Relaxed structures from a DFT study of Sb on Ga's site in free-standing monolayer GaSe

They can include metastable forms and reference structures, such as a clean host or a free molecule. Learned potentials proposed many of the starting structures, and made any amorphous part.

A slab (Ga71SbSe72, charge +2), relaxed in HSE06:
144
Lattice="22.6561 0 0 -11.328 19.6207 0 0 0 21" pbc="T T F"
Se 3.805 2.196 8.091
Se 7.565 2.183 8.128
Se 11.328 2.181 8.13
Se 15.091 2.183 8.128
Se 18.852 2.197 8.092
Se 0.001 2.282 8.1
Se -1.896 5.469 8.12
Se 1.897 5.468 8.121
Se 5.674 5.46 8.128
Se 9.444 5.452 8.129
Se 13.213 5.452 8.129
Se 16.983 5.46 8.128
Se -3.778 8.726 8.13
Se 0.001 8.724 8.129
Se 3.779 8.725 8.13
Se 7.553 8.72 8.13
Se 11.328 8.716 8.129
Se 15.103 8.72 8.13
Se -5.661 11.986 8.13
Se -1.887 11.991 8.131
Se 1.888 11.991 8.131
Se 5.662 11.986 8.13
Se 9.437 11.978 8.128
Se 13.22 11.978 8.128
Se -7.54 15.245 8.12
Se 7.541 15.245 8.121
Se 11.329 15.228 8.091
Se -3.773 15.259 8.129
Se 0 15.26 8.132
Se 3.773 15.259 8.129
Se -9.352 18.48 8.101
Se -5.644 18.529 8.121
Se -1.882 18.531 8.131
Se 1.882 18.531 8.131
Se 5.645 18.529 8.121
Se 9.353 18.48 8.102
Ga 0 0.001 8.737
Ga 3.852 0.047 9.257
Ga 7.579 0.009 9.285
Ga 11.328 0.007 9.29
Ga 15.077 0.009 9.285
Ga 18.804 0.047 9.257
Ga 1.967 3.312 9.256
Ga 5.703 3.293 9.279
Ga 9.454 3.281 9.289
Ga 13.202 3.281 9.289
Ga 16.953 3.293 9.279
Ga 20.69 3.313 9.256
Ga 7.568 6.547 9.289
Ga 11.328 6.541 9.29
Ga 15.088 6.547 9.289
Ga 0 6.558 9.279
Ga 3.798 6.559 9.285
Ga 18.859 6.56 9.285
Ga -1.89 9.816 9.288
Ga 1.891 9.816 9.288
Ga 5.67 9.807 9.29
Ga 9.443 9.793 9.289
Ga 13.214 9.794 9.289
Ga 16.987 9.808 9.29
Ga 11.329 13.036 9.279
Ga -3.772 13.076 9.288
Ga 0 13.081 9.289
Ga 3.773 13.076 9.288
Ga 7.547 13.053 9.285
Ga 15.11 13.053 9.285
Ga -5.649 16.342 9.28
Ga 5.649 16.342 9.28
Ga 9.443 16.262 9.256
Ga 13.214 16.262 9.256
Ga -1.882 16.35 9.288
Ga 1.882 16.35 9.288
Sb 0.001 0 11.625
Ga 7.58 0.012 11.745
Ga 11.328 0.007 11.749
Ga 15.077 0.012 11.745
Ga 3.879 0.057 11.71
Ga 18.777 0.057 11.71
Ga 1.989 3.331 11.709
Ga 5.706 3.294 11.741
Ga 9.454 3.281 11.748
Ga 13.203 3.281 11.748
Ga 16.951 3.295 11.741
Ga 20.668 3.332 11.709
Ga 7.568 6.547 11.747
Ga 11.328 6.54 11.748
Ga 15.088 6.547 11.747
Ga 0 6.558 11.733
Ga 3.801 6.559 11.744
Ga 18.856 6.559 11.744
Ga -1.89 9.815 11.745
Ga 1.891 9.815 11.745
Ga 5.671 9.807 11.748
Ga 9.443 9.793 11.747
Ga 13.214 9.793 11.747
Ga 16.986 9.807 11.748
Ga 11.328 13.033 11.741
Ga -3.773 13.076 11.745
Ga 0.001 13.081 11.746
Ga 3.774 13.076 11.745
Ga 7.549 13.05 11.744
Ga 15.108 13.051 11.744
Ga 9.438 16.233 11.709
Ga 13.219 16.233 11.709
Ga -5.649 16.342 11.734
Ga 5.649 16.342 11.734
Ga -1.883 16.351 11.745
Ga 1.883 16.351 11.746
Se 0 2.226 12.869
Se 3.793 2.19 12.908
Se 7.56 2.184 12.905
Se 11.328 2.182 12.909
Se 15.097 2.184 12.905
Se 18.864 2.19 12.907
Se -1.887 5.452 12.898
Se 1.888 5.451 12.897
Se 5.671 5.455 12.904
Se 9.443 5.452 12.909
Se 13.214 5.452 12.909
Se 16.985 5.455 12.904
Se -3.776 8.722 12.906
Se 0.001 8.716 12.9
Se 3.777 8.721 12.906
Se 7.554 8.72 12.909
Se 11.328 8.718 12.909
Se 15.103 8.72 12.908
Se -5.663 11.99 12.906
Se -1.888 11.99 12.903
Se 1.889 11.99 12.903
Se 5.664 11.99 12.906
Se 9.44 11.982 12.904
Se 13.217 11.982 12.904
Se 11.328 15.242 12.907
Se -7.551 15.261 12.898
Se -3.779 15.263 12.901
Se 0 15.261 12.904
Se 3.78 15.263 12.901
Se 7.551 15.261 12.898
Se -9.401 18.509 12.87
Se -5.663 18.53 12.898
Se -1.887 18.531 12.906
Se 1.887 18.531 12.906
Se 5.664 18.53 12.899
Se 9.401 18.509 12.869

A slab (Ga71SbSe72, charge +1, net moment 1 μB), relaxed in HSE06:
144
Lattice="22.6561 0 0 -11.328 19.6207 0 0 0 21" pbc="T T F"
Se 11.33 15.226 7.922
Se -9.345 18.473 7.899
Se 9.342 18.471 7.878
Se 7.541 2.184 8.027
Se 11.324 2.18 8.015
Se 15.109 2.186 8.013
Se 18.903 2.211 8.05
Se 5.654 5.443 8.032
Se 9.434 5.443 8.011
Se 13.218 5.444 8.005
Se 16.999 5.449 8.018
Se -3.762 8.708 8.016
Se 0.001 8.705 8.042
Se 3.763 8.704 8.022
Se 7.542 8.703 8.001
Se 11.327 8.703 7.986
Se 15.113 8.707 7.996
Se -5.647 11.972 7.989
Se -1.882 11.982 8.015
Se 1.882 11.98 8.014
Se 5.648 11.969 7.988
Se 9.432 11.965 7.965
Se 13.226 11.967 7.966
Se -7.52 15.227 7.959
Se 7.523 15.225 7.951
Se -3.765 15.257 7.999
Se -0.002 15.259 8.008
Se 3.763 15.255 7.991
Se -5.651 18.536 8.006
Se -1.888 18.534 8.013
Se 1.882 18.534 8.007
Se 5.645 18.534 7.986
Se 0 2.172 8.079
Se 3.75 2.206 8.071
Se -1.873 5.423 8.093
Se 1.875 5.418 8.103
Ga 11.32 19.471 8.823
Ga 3.804 0.008 9.145
Ga 18.849 0.009 9.119
Ga 9.439 9.789 9.138
Ga 13.217 9.79 9.136
Ga 7.543 13.048 9.123
Ga 11.328 13.041 9.103
Ga 15.115 13.048 9.126
Ga -5.653 16.34 9.138
Ga 5.653 16.34 9.125
Ga 9.428 16.292 9.055
Ga 13.23 16.289 9.064
Ga 7.566 0.006 9.173
Ga 11.327 0.003 9.169
Ga 15.089 0.006 9.158
Ga 5.675 3.281 9.201
Ga 9.44 3.272 9.173
Ga 13.212 3.273 9.166
Ga 16.978 3.284 9.182
Ga 3.785 6.543 9.201
Ga 7.553 6.534 9.171
Ga 11.327 6.532 9.156
Ga 15.101 6.536 9.162
Ga 18.87 6.544 9.19
Ga 0 6.551 9.233
Ga -5.659 9.798 9.155
Ga -1.887 9.809 9.182
Ga 1.888 9.808 9.184
Ga 5.659 9.797 9.159
Ga -3.772 13.074 9.156
Ga 0 13.08 9.168
Ga 3.773 13.074 9.152
Ga -1.884 16.351 9.163
Ga 1.884 16.351 9.158
Ga 1.881 3.258 9.286
Ga 20.769 3.262 9.272
Ga 9.445 16.27 11.506
Ga 13.22 16.256 11.516
Ga 3.837 0.033 11.601
Ga 7.569 0.01 11.63
Ga 11.33 0.005 11.625
Ga 15.093 0.011 11.616
Ga 18.826 0.039 11.575
Sb 0.025 0.118 11.562
Ga 9.443 3.274 11.63
Ga 13.212 3.274 11.623
Ga 16.977 3.29 11.639
Ga 7.559 6.541 11.629
Ga 11.328 6.537 11.612
Ga 15.096 6.542 11.619
Ga 18.85 6.584 11.643
Ga -1.893 9.83 11.639
Ga 1.895 9.83 11.641
Ga 5.674 9.821 11.615
Ga 9.442 9.796 11.595
Ga 13.213 9.796 11.593
Ga 16.984 9.818 11.611
Ga 11.328 13.04 11.561
Ga -3.778 13.085 11.612
Ga 0.002 13.092 11.624
Ga 3.781 13.087 11.608
Ga 7.555 13.061 11.579
Ga 15.106 13.055 11.583
Ga -5.658 16.342 11.593
Ga 5.662 16.346 11.579
Ga -1.885 16.355 11.619
Ga 1.89 16.356 11.614
Ga -1.88 3.346 11.743
Ga 5.675 3.287 11.658
Ga -0.001 6.588 11.685
Ga 3.804 6.583 11.654
Ga 1.872 3.344 11.757
Se 9.445 11.987 12.736
Se 13.211 11.986 12.737
Se 11.326 15.243 12.701
Se -7.562 15.251 12.729
Se 7.569 15.264 12.718
Se -9.402 18.449 12.729
Se 5.678 18.525 12.749
Se 9.422 18.478 12.706
Se 3.778 2.171 12.813
Se 7.557 2.179 12.796
Se 11.33 2.181 12.781
Se 15.1 2.18 12.782
Se 18.87 2.173 12.794
Se -1.924 5.533 12.832
Se 1.919 5.535 12.841
Se 5.675 5.462 12.808
Se 9.446 5.453 12.78
Se 13.212 5.452 12.774
Se 16.979 5.462 12.794
Se 7.559 8.727 12.768
Se 11.328 8.721 12.757
Se 15.097 8.726 12.763
Se -3.794 8.756 12.793
Se 0 8.768 12.816
Se 3.794 8.759 12.798
Se -5.674 12 12.762
Se -1.893 12.013 12.78
Se 1.897 12.015 12.78
Se 5.677 12.006 12.76
Se -3.784 15.267 12.765
Se 0.004 15.272 12.775
Se 3.791 15.271 12.757
Se -5.666 18.52 12.768
Se -1.885 18.531 12.782
Se 1.895 18.532 12.775
Se -0.012 2.506 13.122

A slab (Ga71SbSe72), relaxed in HSE06:
144
Lattice="22.6561 0 0 -11.328 19.6207 0 0 0 21" pbc="T T F"
Se 3.812 2.2 7.74
Se 0.006 2.312 7.662
Se -9.322 18.469 7.663
Se 7.59 2.188 7.793
Se 11.36 2.181 7.847
Se -1.904 5.455 7.84
Se 1.909 5.511 7.773
Se 5.69 5.478 7.792
Se 9.465 5.464 7.831
Se -0.003 8.738 7.828
Se 7.569 8.747 7.847
Se 3.792 8.757 7.82
Se -1.888 11.991 7.847
Se -7.556 15.245 7.841
Se -3.763 15.249 7.829
Se -5.601 18.518 7.774
Se -1.849 18.526 7.821
Se 15.128 2.171 7.892
Se 13.231 5.449 7.866
Se 16.997 5.424 7.886
Se -3.784 8.716 7.858
Se 11.335 8.734 7.866
Se 15.102 8.719 7.874
Se -5.672 11.986 7.858
Se 1.9 12.008 7.859
Se 5.678 12.027 7.872
Se 9.445 12.016 7.892
Se 13.197 12.008 7.886
Se 0.021 15.262 7.86
Se 3.81 15.28 7.916
Se 1.927 18.525 7.872
Se 18.878 2.094 7.996
Se 11.253 15.302 7.996
Se 9.502 18.566 8.007
Se 7.603 15.325 8.05
Se 5.746 18.543 8.05
Ga 0.239 0.138 8.73
Ga 3.825 0.002 8.862
Ga 7.591 0.007 8.949
Ga 1.915 3.312 8.86
Ga 5.696 3.288 8.921
Ga 3.802 6.57 8.948
Ga -1.876 3.274 8.981
Ga 9.464 3.279 8.975
Ga 13.236 3.268 9.024
Ga 11.342 6.548 9.007
Ga 15.111 6.536 9.028
Ga 18.874 6.541 9.018
Ga 0.005 6.552 8.959
Ga 7.572 6.556 8.974
Ga -5.666 9.809 9.018
Ga -1.891 9.812 8.998
Ga 1.894 9.819 8.986
Ga 5.675 9.835 8.997
Ga 9.449 9.828 9.024
Ga 13.216 9.819 9.028
Ga -3.776 13.077 8.998
Ga 0.001 13.081 9.007
Ga 3.785 13.091 9.04
Ga 15.102 13.075 9.019
Ga -5.652 16.349 8.96
Ga -9.431 16.359 8.983
Ga -1.878 16.351 8.987
Ga 1.901 16.353 9.04
Ga 0.027 19.618 8.998
Ga 15.111 0.005 9.076
Ga 16.993 3.258 9.078
Ga 7.56 13.083 9.076
Ga 11.319 13.087 9.078
Ga 5.662 16.349 9.16
Ga 9.454 16.442 9.292
Ga 7.639 19.586 9.292
Ga 3.82 0.028 11.316
Ga 1.935 3.294 11.314
Sb 11.172 19.531 11.341
Ga 7.56 0.009 11.404
Ga 5.691 3.285 11.377
Ga 9.45 3.277 11.431
Ga 20.735 3.275 11.44
Ga 0.005 6.538 11.414
Ga 3.789 6.543 11.403
Ga 7.563 6.545 11.43
Ga 1.881 9.798 11.442
Ga 13.203 16.32 11.442
Ga -5.664 16.356 11.415
Ga -1.903 16.351 11.443
Ga 16.989 3.249 11.531
Ga 13.222 3.271 11.481
Ga 11.335 6.544 11.463
Ga 15.109 6.537 11.485
Ga 18.872 6.535 11.475
Ga -1.894 9.804 11.454
Ga 5.651 9.794 11.453
Ga 9.444 9.815 11.481
Ga 13.215 9.816 11.485
Ga 16.989 9.809 11.475
Ga 7.511 13.026 11.522
Ga -3.785 13.078 11.454
Ga -0.016 13.071 11.462
Ga 3.756 13.062 11.498
Ga 11.309 13.089 11.532
Ga 15.096 13.076 11.476
Ga 1.862 16.342 11.498
Ga -0.021 19.617 11.454
Ga 3.709 19.612 11.522
Ga 5.614 16.321 11.611
Ga 9.324 16.448 11.793
Ga 7.578 19.471 11.793
Se 0.066 2.212 12.528
Se 3.785 2.186 12.493
Se 1.901 5.43 12.536
Se -9.381 18.572 12.53
Se -5.675 18.552 12.538
Se 7.547 2.186 12.559
Se 11.313 2.18 12.604
Se -1.865 5.443 12.595
Se 5.666 5.442 12.559
Se 9.437 5.448 12.595
Se 13.212 5.454 12.629
Se 16.996 5.454 12.649
Se -3.773 8.717 12.621
Se -0.003 8.699 12.591
Se 3.763 8.691 12.591
Se 7.545 8.707 12.604
Se 11.329 8.715 12.629
Se 15.106 8.721 12.632
Se -5.665 11.995 12.622
Se -1.904 11.981 12.611
Se 1.857 11.96 12.618
Se -0.042 15.248 12.618
Se -7.546 15.284 12.596
Se -3.796 15.268 12.592
Se -1.92 18.534 12.592
Se 15.081 2.183 12.672
Se 18.907 2.195 12.679
Se 5.618 11.928 12.654
Se 9.431 11.969 12.672
Se 13.222 11.991 12.65
Se 7.459 15.13 12.735
Se 3.699 15.216 12.693
Se 11.355 15.275 12.68
Se 1.812 18.522 12.654
Se 5.505 18.515 12.735
Se 8.95 18.248 13.338

A slab (Ga71SbSe72), relaxed in HSE06:
144
Lattice="22.6561 0 0 -11.328 19.6207 0 0 0 21" pbc="T T F"
Se -9.27 18.432 8.007
Se -0.005 2.235 8.117
Se 3.799 2.165 8.11
Se 7.565 2.177 8.119
Se 11.334 2.18 8.132
Se 13.219 5.449 8.139
Se -1.894 5.455 8.139
Se 1.887 5.464 8.132
Se 5.666 5.451 8.123
Se 9.443 5.45 8.126
Se -3.773 8.714 8.143
Se 0.003 8.715 8.144
Se 3.78 8.721 8.127
Se 7.554 8.719 8.126
Se 11.329 8.718 8.126
Se 15.107 8.715 8.132
Se -5.648 11.977 8.12
Se -1.878 11.983 8.131
Se 1.893 11.988 8.128
Se 5.665 11.987 8.127
Se 9.441 11.988 8.123
Se 13.225 11.981 8.119
Se -7.521 15.231 8.118
Se 11.353 15.248 8.11
Se -3.759 15.251 8.127
Se 0.011 15.256 8.131
Se 3.782 15.261 8.144
Se 7.539 15.254 8.132
Se -5.623 18.518 8.119
Se -1.868 18.524 8.12
Se 1.895 18.531 8.143
Se 5.657 18.533 8.139
Se 9.39 18.508 8.116
Se 15.105 2.178 8.16
Se 18.875 2.183 8.214
Se 16.994 5.45 8.16
Ga -11.164 19.526 8.906
Ga 11.33 0 9.286
Ga 1.932 3.276 9.255
Ga 5.68 3.268 9.273
Ga 9.443 3.27 9.28
Ga 13.21 3.272 9.298
Ga 16.968 3.284 9.331
Ga -3.771 6.544 9.308
Ga -0.01 6.537 9.298
Ga 3.784 6.544 9.282
Ga 7.555 6.54 9.279
Ga 11.327 6.541 9.284
Ga 15.099 6.545 9.297
Ga -5.663 9.809 9.286
Ga -1.885 9.81 9.292
Ga 1.895 9.811 9.285
Ga 5.668 9.808 9.282
Ga 9.442 9.808 9.278
Ga 13.217 9.808 9.28
Ga -7.534 13.059 9.279
Ga -3.768 13.074 9.282
Ga 0.007 13.077 9.285
Ga 3.779 13.074 9.285
Ga 7.553 13.071 9.282
Ga 11.338 13.068 9.273
Ga -9.401 16.291 9.312
Ga -5.645 16.339 9.287
Ga -1.878 16.347 9.282
Ga 1.89 16.349 9.292
Ga 9.457 16.309 9.254
Ga 5.662 16.362 9.299
Ga -7.481 19.616 9.312
Ga -3.749 19.616 9.279
Ga 3.775 19.615 9.308
Ga 18.848 0.01 9.36
Ga 20.744 3.294 9.359
Sb 21.712 0.544 11.17
Ga 11.307 0 11.741
Ga 1.951 3.286 11.706
Ga 5.665 3.256 11.73
Ga 9.433 3.27 11.736
Ga 3.786 6.545 11.739
Ga 7.551 6.538 11.735
Ga 11.321 6.544 11.74
Ga -5.674 9.829 11.741
Ga -1.888 9.819 11.748
Ga 1.897 9.816 11.74
Ga 5.669 9.808 11.738
Ga 9.441 9.812 11.735
Ga 13.213 9.817 11.736
Ga -7.543 13.09 11.733
Ga -3.774 13.081 11.739
Ga 0.003 13.079 11.741
Ga 3.776 13.07 11.74
Ga 7.553 13.07 11.739
Ga 11.341 13.086 11.73
Ga -5.662 16.35 11.746
Ga -1.887 16.349 11.739
Ga 1.88 16.346 11.748
Ga 9.458 16.287 11.706
Ga -3.78 19.609 11.733
Ga 13.198 3.275 11.754
Ga 16.956 3.291 11.784
Ga -1.945 3.421 11.822
Ga -3.793 6.58 11.768
Ga -0.007 6.556 11.759
Ga 15.091 6.553 11.753
Ga 5.647 16.348 11.759
Ga -9.412 16.446 11.771
Ga -7.621 19.549 11.771
Ga 3.734 19.616 11.769
Ga 7.393 19.595 11.822
Se 0.014 2.246 12.872
Se 3.784 2.164 12.872
Se 7.552 2.175 12.883
Se 11.313 2.18 12.898
Se 15.075 2.18 12.921
Se 18.851 2.197 12.928
Se 1.892 5.448 12.887
Se 5.665 5.443 12.884
Se 9.435 5.45 12.89
Se 13.204 5.457 12.902
Se 16.977 5.476 12.921
Se 0.011 8.737 12.898
Se 3.781 8.721 12.895
Se 7.555 8.719 12.889
Se 11.326 8.725 12.89
Se 15.097 8.733 12.897
Se -3.789 8.755 12.906
Se -5.662 11.997 12.894
Se -1.884 11.995 12.896
Se 1.891 11.989 12.898
Se 5.667 11.986 12.895
Se 9.447 11.993 12.884
Se 13.221 11.994 12.883
Se -7.542 15.247 12.882
Se 3.767 15.243 12.899
Se -3.767 15.255 12.889
Se -0.002 15.255 12.897
Se 7.555 15.258 12.887
Se 11.346 15.261 12.872
Se -9.472 18.549 12.861
Se -5.648 18.528 12.882
Se -1.893 18.526 12.895
Se 1.851 18.525 12.906
Se 9.389 18.485 12.873
Se -1.909 5.568 12.992
Se 5.552 18.49 12.993

A slab (Ga71SbSe72, charge -1, net moment 1 μB), relaxed in r2SCAN+rVV10:
144
Lattice="22.5035 0 0 -11.2517 19.4886 0 0 0 21" pbc="T T F"
Se 0.014 2.353 7.605
Se -9.247 18.351 7.697
Se 3.783 2.167 7.85
Se 7.536 2.171 7.867
Se 11.283 2.166 7.919
Se -1.889 5.421 7.909
Se 5.652 5.438 7.866
Se 9.401 5.427 7.905
Se 13.144 5.415 7.935
Se 16.888 5.391 7.947
Se 1.902 5.477 7.851
Se -3.757 8.663 7.928
Se -0.001 8.683 7.896
Se 3.769 8.697 7.894
Se 7.52 8.69 7.923
Se 11.262 8.679 7.939
Se 15.003 8.666 7.946
Se -5.635 11.916 7.934
Se -1.876 11.914 7.922
Se 1.887 11.926 7.93
Se 5.641 11.943 7.941
Se -3.743 15.152 7.91
Se 0.016 15.16 7.932
Se -5.578 18.4 7.882
Se -1.844 18.401 7.896
Se 1.906 18.4 7.938
Se 15.031 2.156 7.953
Se 9.388 11.941 7.964
Se 13.112 11.935 7.96
Se -7.518 15.163 7.95
Se 3.78 15.172 7.979
Se 9.41 18.415 7.991
Se 18.769 2.083 8.065
Se 7.55 15.215 8.115
Se 11.2 15.213 8.091
Se 5.687 18.411 8.081
Ga 0.218 0.188 8.722
Ga 1.869 3.272 8.932
Ga 7.532 0.006 9.041
Ga -1.807 3.221 9.048
Ga 5.652 3.26 9.009
Ga 0.003 6.505 9.034
Ga 3.775 6.521 9.031
Ga -7.492 19.468 9.005
Ga 15.016 -0.002 9.139
Ga 13.154 3.244 9.094
Ga 16.894 3.233 9.142
Ga 9.395 3.253 9.053
Ga -3.746 6.494 9.092
Ga 7.517 6.509 9.054
Ga 11.268 6.505 9.083
Ga 15.018 6.492 9.099
Ga -1.875 9.746 9.074
Ga -5.623 9.753 9.095
Ga 1.881 9.75 9.064
Ga 5.635 9.769 9.077
Ga 9.388 9.77 9.102
Ga 13.131 9.764 9.106
Ga -7.505 13.004 9.109
Ga -3.752 12.996 9.082
Ga 0.001 12.994 9.084
Ga 3.76 13.002 9.113
Ga -5.619 16.245 9.067
Ga -1.871 16.243 9.07
Ga 1.888 16.243 9.111
Ga -9.373 16.317 9.118
Ga 0.021 19.482 9.074
Ga 7.511 12.999 9.15
Ga 11.249 13.014 9.163
Ga 5.624 16.247 9.219
Ga 7.607 19.437 9.332
Ga 9.397 16.358 9.351
Sb 10.802 19.442 11.199
Ga 1.875 3.222 11.371
Ga 5.644 3.251 11.436
Ga -7.559 19.452 11.448
Ga 7.5 0.002 11.469
Ga -1.825 3.206 11.487
Ga 9.383 3.25 11.484
Ga 13.143 3.244 11.526
Ga -3.743 6.482 11.522
Ga 0.002 6.486 11.465
Ga 3.757 6.485 11.46
Ga 7.507 6.497 11.485
Ga 11.261 6.501 11.514
Ga 15.017 6.491 11.531
Ga -5.621 9.748 11.526
Ga -1.876 9.735 11.506
Ga 1.87 9.729 11.495
Ga 5.61 9.727 11.508
Ga 9.383 9.759 11.534
Ga 13.13 9.761 11.538
Ga -7.507 13.007 11.538
Ga -3.757 12.994 11.514
Ga -0.012 12.983 11.515
Ga 3.736 12.977 11.546
Ga -1.889 16.241 11.503
Ga 1.856 16.233 11.545
Ga -5.63 16.251 11.498
Ga -0.02 19.481 11.504
Ga 16.894 3.222 11.568
Ga 7.465 12.947 11.571
Ga 11.24 13.023 11.589
Ga 5.585 16.227 11.647
Ga -9.381 16.344 11.563
Ga 3.703 19.472 11.562
Ga 9.29 16.357 11.83
Ga 7.574 19.349 11.801
Se 3.755 2.172 12.54
Se 0.076 2.145 12.621
Se 7.5 2.171 12.625
Se -1.85 5.402 12.641
Se 1.882 5.376 12.579
Se 5.629 5.403 12.621
Se 0.001 8.64 12.648
Se 3.737 8.627 12.649
Se -5.628 18.432 12.61
Se 11.245 2.166 12.657
Se 14.992 2.165 12.715
Se 18.8 2.178 12.699
Se 9.377 5.412 12.651
Se 13.129 5.416 12.679
Se 16.888 5.414 12.699
Se -3.744 8.655 12.675
Se 7.497 8.65 12.66
Se 11.256 8.658 12.684
Se 15.008 8.662 12.684
Se -5.623 11.912 12.684
Se -1.885 11.898 12.669
Se 1.85 11.88 12.674
Se 5.583 11.85 12.71
Se 9.37 11.895 12.729
Se 13.134 11.914 12.713
Se -0.033 15.146 12.675
Se 3.683 15.117 12.74
Se -7.496 15.176 12.666
Se -3.759 15.162 12.664
Se 11.281 15.186 12.733
Se -1.899 18.409 12.655
Se 1.809 18.399 12.703
Se -9.33 18.452 12.731
Se 7.416 15.04 12.775
Se 5.481 18.394 12.783
Se 8.909 18.135 13.395

A slab (Ga71SbSe72, charge -1, net moment 1 μB), relaxed in r2SCAN+rVV10:
144
Lattice="22.5035 0 0 -11.2517 19.4886 0 0 0 21" pbc="T T F"
Se -5.529 18.38 8.043
Se 5.496 18.359 8.048
Se 3.791 2.185 8.131
Se 7.526 2.167 8.134
Se 11.259 2.169 8.12
Se 14.999 2.158 8.144
Se 18.736 2.155 8.091
Se -1.87 5.404 8.127
Se 5.643 5.435 8.132
Se 9.388 5.421 8.125
Se 13.134 5.417 8.124
Se 16.883 5.415 8.128
Se 1.915 5.509 8.052
Se -3.75 8.656 8.122
Se -0.006 8.658 8.139
Se 3.766 8.687 8.122
Se 7.512 8.672 8.122
Se 11.259 8.669 8.124
Se 15.005 8.663 8.125
Se -5.622 11.9 8.123
Se -1.878 11.902 8.119
Se 1.86 11.9 8.12
Se 5.611 11.898 8.114
Se 9.374 11.919 8.136
Se 13.131 11.919 8.132
Se -7.48 15.15 8.107
Se -3.748 15.146 8.14
Se -0.013 15.144 8.121
Se 3.721 15.137 8.141
Se 7.439 15.113 8.086
Se 11.244 15.168 8.096
Se -1.859 18.402 8.122
Se 1.833 18.396 8.115
Se 0.083 2.184 8.243
Se -9.353 18.439 8.337
Se 9.287 18.371 8.36
Ga 11.242 0.007 9.286
Ga 18.534 0.013 9.268
Ga 16.9 3.245 9.281
Ga 20.657 3.191 9.29
Ga 5.644 3.261 9.286
Ga 9.391 3.254 9.285
Ga 13.128 3.252 9.285
Ga 1.931 3.376 9.277
Ga -3.726 6.485 9.284
Ga 0.017 6.471 9.278
Ga 3.756 6.524 9.282
Ga 7.513 6.509 9.285
Ga 11.262 6.503 9.283
Ga 15.013 6.497 9.284
Ga -5.618 9.738 9.284
Ga -1.88 9.739 9.285
Ga 1.874 9.737 9.284
Ga 5.634 9.749 9.285
Ga 9.383 9.752 9.284
Ga 13.134 9.753 9.284
Ga -7.487 13.003 9.282
Ga -3.749 12.978 9.285
Ga -0.01 12.981 9.284
Ga 3.735 12.968 9.284
Ga 7.473 12.981 9.281
Ga 11.255 13.024 9.28
Ga 9.315 16.13 9.287
Ga -9.362 16.217 9.291
Ga -1.875 16.239 9.285
Ga 1.849 16.236 9.284
Ga 5.603 16.235 9.276
Ga -5.625 16.26 9.277
Ga -7.339 19.481 9.276
Ga -3.732 19.478 9.281
Ga 3.701 19.465 9.28
Ga 21.089 -0.001 10.498
Sb 1.057 0.545 10.499
Ga 11.242 0.007 11.714
Ga 18.534 0.013 11.729
Ga 16.9 3.244 11.717
Ga 20.657 3.191 11.709
Ga 5.644 3.261 11.715
Ga 9.391 3.254 11.715
Ga 13.128 3.252 11.714
Ga 1.931 3.376 11.724
Ga -3.726 6.485 11.715
Ga 0.017 6.471 11.722
Ga 3.756 6.524 11.719
Ga 7.513 6.509 11.715
Ga 11.262 6.503 11.715
Ga 15.013 6.497 11.715
Ga -5.618 9.738 11.715
Ga -1.88 9.739 11.714
Ga 1.874 9.737 11.715
Ga 5.634 9.749 11.713
Ga 9.383 9.752 11.713
Ga 13.134 9.753 11.714
Ga -7.487 13.003 11.715
Ga -3.749 12.978 11.714
Ga -0.01 12.981 11.715
Ga 3.735 12.968 11.713
Ga 7.473 12.981 11.715
Ga 11.255 13.024 11.716
Ga 9.315 16.13 11.708
Ga -9.362 16.217 11.706
Ga -1.875 16.239 11.715
Ga 1.849 16.236 11.714
Ga 5.603 16.235 11.72
Ga -5.625 16.26 11.722
Ga -7.339 19.481 11.724
Ga -3.732 19.478 11.72
Ga 3.701 19.465 11.718
Se 9.286 18.371 12.636
Se -9.353 18.438 12.662
Se 0.082 2.183 12.757
Se 3.791 2.185 12.87
Se 7.526 2.167 12.867
Se 11.26 2.169 12.88
Se 14.999 2.157 12.855
Se 18.736 2.154 12.907
Se -1.87 5.404 12.873
Se 5.643 5.436 12.869
Se 9.388 5.422 12.874
Se 13.134 5.417 12.875
Se 16.883 5.415 12.871
Se 1.914 5.51 12.948
Se -3.75 8.656 12.877
Se -0.006 8.658 12.861
Se 3.766 8.688 12.877
Se 7.512 8.673 12.877
Se 11.259 8.67 12.874
Se 15.005 8.663 12.874
Se -5.622 11.9 12.875
Se -1.878 11.902 12.88
Se 1.861 11.9 12.878
Se 5.612 11.899 12.883
Se 9.374 11.919 12.86
Se 13.13 11.919 12.865
Se -7.48 15.149 12.891
Se -3.748 15.146 12.859
Se -0.012 15.144 12.878
Se 3.721 15.137 12.856
Se 7.439 15.113 12.91
Se 11.244 15.167 12.899
Se -1.859 18.402 12.878
Se 1.834 18.396 12.884
Se 5.497 18.358 12.949
Se -5.529 18.38 12.957
